Relaxed surfaces of KNb3Mo2O14 (R-3m)

Miller indices refer to the conventional cell with roughly a = 7.4 Å, c = 21.1 Å. A slab's termination, or an adsorbate's site, needn't be the most stable one. Unless it was free, the lattice is the bulk crystal's, which may come from another functional.

A (0001) slab with OH added as an adsorbate (1 H, 2 K, 4 Mo, 6 Nb and 29 O atoms, net moment 1 μB), relaxed in r2SCAN with the first 20 atoms held:
42
Lattice="7.4846 0 0 -3.7423 6.4818 0 0 0 31.4052" pbc="T T F"
O 0 0 6.559
Mo 0 0 8.239
O 1.455 0.84 8.901
O 6.03 0.84 8.901
O 3.742 4.802 8.901
O 3.742 0.584 10.654
O 2.377 2.949 10.654
O 5.107 2.949 10.654
Nb 1.871 1.08 10.901
Nb 5.613 1.08 10.901
K 0 4.321 10.901
Nb 3.742 4.321 10.901
O 0 1.576 11.147
O -2.377 5.694 11.147
O 2.377 5.694 11.147
O 2.296 1.325 12.913
O 5.189 1.325 12.913
O 3.742 3.831 12.913
Mo 3.742 2.161 13.571
O 0 4.321 13.634
O 3.74 2.157 15.273
Mo -0.065 4.209 15.328
O -0.072 2.478 15.888
O -1.535 5.013 15.977
O 1.339 4.995 16.065
O 5.957 0.571 17.635
O 3.599 4.662 17.748
O 1.227 0.557 17.776
Nb -0.164 1.79 17.778
K 3.558 1.91 18.048
Nb -2.095 5.03 17.968
O -1.521 3.279 18.127
Nb 1.608 5.121 18.192
O 1.213 3.319 18.279
O -0.146 5.693 18.353
O -0.392 1.544 19.888
O -2.415 5.223 20.002
O 2.325 5.568 19.984
O 1.59 1.325 20.722
Mo -3.633 6.35 20.686
H 1.368 2.058 21.314
O 3.675 6.209 22.349

A (0001) slab (2 K, 4 Mo, 6 Nb and 28 O atoms), relaxed in r2SCAN with the first 20 atoms held:
40
Lattice="7.4846 0 0 -3.7423 6.4818 0 0 0 31.4052" pbc="T T F"
O 0 0 6.559
Mo 0 0 8.239
O 1.455 0.84 8.901
O 6.03 0.84 8.901
O 3.742 4.802 8.901
O 3.742 0.584 10.654
O 2.377 2.949 10.654
O 5.107 2.949 10.654
Nb 1.871 1.08 10.901
Nb 5.613 1.08 10.901
K 0 4.321 10.901
Nb 3.742 4.321 10.901
O 0 1.576 11.147
O -2.377 5.694 11.147
O 2.377 5.694 11.147
O 2.296 1.325 12.913
O 5.189 1.325 12.913
O 3.742 3.831 12.913
Mo 3.742 2.161 13.571
O 0 4.321 13.634
O 3.745 2.162 15.272
Mo -0.066 4.227 15.333
O -0.087 2.512 15.911
O -1.537 5.02 15.987
O 1.339 5.021 16.075
O 1.269 0.604 17.627
O 5.986 0.597 17.72
Nb -0.118 1.808 17.816
O 3.61 4.71 17.81
K 3.606 1.952 17.93
Nb -2.075 5.078 17.994
O -1.496 3.334 18.174
Nb 1.605 5.139 18.188
O 1.247 3.337 18.269
O -0.134 5.74 18.344
O -0.08 1.529 19.903
O -2.377 5.507 19.985
O 2.189 5.508 20.075
Mo 3.68 6.387 20.65
O 0.003 0.011 22.325

A (0001) slab (2 K, 4 Mo, 6 Nb and 28 O atoms), relaxed in HSE06+D4 with the first 20 atoms held:
40
Lattice="7.4846 0 0 -3.7423 6.4818 0 0 0 31.4052" pbc="T T F"
O 0 0 6.559
Mo 0 0 8.239
O 1.455 0.84 8.901
O 6.03 0.84 8.901
O 3.742 4.802 8.901
O 3.742 0.584 10.654
O 2.377 2.949 10.654
O 5.107 2.949 10.654
Nb 1.871 1.08 10.901
Nb 5.613 1.08 10.901
K 0 4.321 10.901
Nb 3.742 4.321 10.901
O 0 1.576 11.147
O -2.377 5.694 11.147
O 2.377 5.694 11.147
O 2.296 1.325 12.913
O 5.189 1.325 12.913
O 3.742 3.831 12.913
Mo 3.742 2.161 13.571
O 0 4.321 13.634
O 3.744 2.16 15.254
Mo -0.056 4.23 15.314
O -0.075 2.525 15.883
O -1.515 5.026 15.956
O 1.35 5.019 16.032
O 1.279 0.617 17.597
O 6.013 0.608 17.666
Nb -0.103 1.795 17.767
O 3.637 4.723 17.75
K 3.621 1.953 17.92
Nb -2.068 5.068 17.944
O -1.476 3.352 18.132
Nb 1.608 5.133 18.126
O 1.264 3.352 18.217
O -0.106 5.742 18.278
O -0.069 1.523 19.843
O -2.367 5.519 19.918
O 2.216 5.514 19.997
Mo 3.693 6.387 20.574
O 0.009 0.005 22.236

A (0001) slab with OH added as an adsorbate (1 H, 2 K, 4 Mo, 6 Nb and 29 O atoms, net moment 1 μB), relaxed in HSE06+D4 with the first 20 atoms held:
42
Lattice="7.4846 0 0 -3.7423 6.4818 0 0 0 31.4052" pbc="T T F"
O 0 0 6.559
Mo 0 0 8.239
O 1.455 0.84 8.901
O 6.03 0.84 8.901
O 3.742 4.802 8.901
O 3.742 0.584 10.654
O 2.377 2.949 10.654
O 5.107 2.949 10.654
Nb 1.871 1.08 10.901
Nb 5.613 1.08 10.901
K 0 4.321 10.901
Nb 3.742 4.321 10.901
O 0 1.576 11.147
O -2.377 5.694 11.147
O 2.377 5.694 11.147
O 2.296 1.325 12.913
O 5.189 1.325 12.913
O 3.742 3.831 12.913
Mo 3.742 2.161 13.571
O 0 4.321 13.634
O 3.738 2.156 15.253
Mo -0.062 4.227 15.308
O -0.071 2.51 15.867
O -1.524 5.037 15.938
O 1.341 5.015 16.013
O 5.969 0.612 17.577
Nb -0.168 1.805 17.741
O 3.616 4.699 17.676
O 1.217 0.593 17.763
Nb -2.101 5.047 17.907
K 3.559 1.94 18.05
O -1.508 3.324 18.098
Nb 1.597 5.14 18.125
O 1.221 3.361 18.223
O -0.131 5.723 18.271
O -0.398 1.561 19.844
O -2.418 5.265 19.932
O 2.332 5.59 19.9
Mo -3.643 6.363 20.611
O 1.543 1.358 20.681
H 1.311 2.083 21.275
O 3.657 6.197 22.255
